Relaxed structures from a DFT study of the gas-phase addition WO2Cl2 + HI → WO(OH)Cl2I

They can include metastable forms and fragments. Learned potentials proposed many of the starting structures.

A free molecule (2 Cl, 1 H, 1 I, 2 O and 1 W atoms, singlet), relaxed in ωB97X-D3(BJ):
7
pbc="F F F"
W -0.059 -0.029 0.392
Cl 1.04 -2.015 0.656
Cl 1.435 0.889 1.865
I 0.174 2.305 -0.872
O -0.75 -0.611 -1.234
H -0.397 -0.52 -2.127
O -1.443 -0.019 1.319
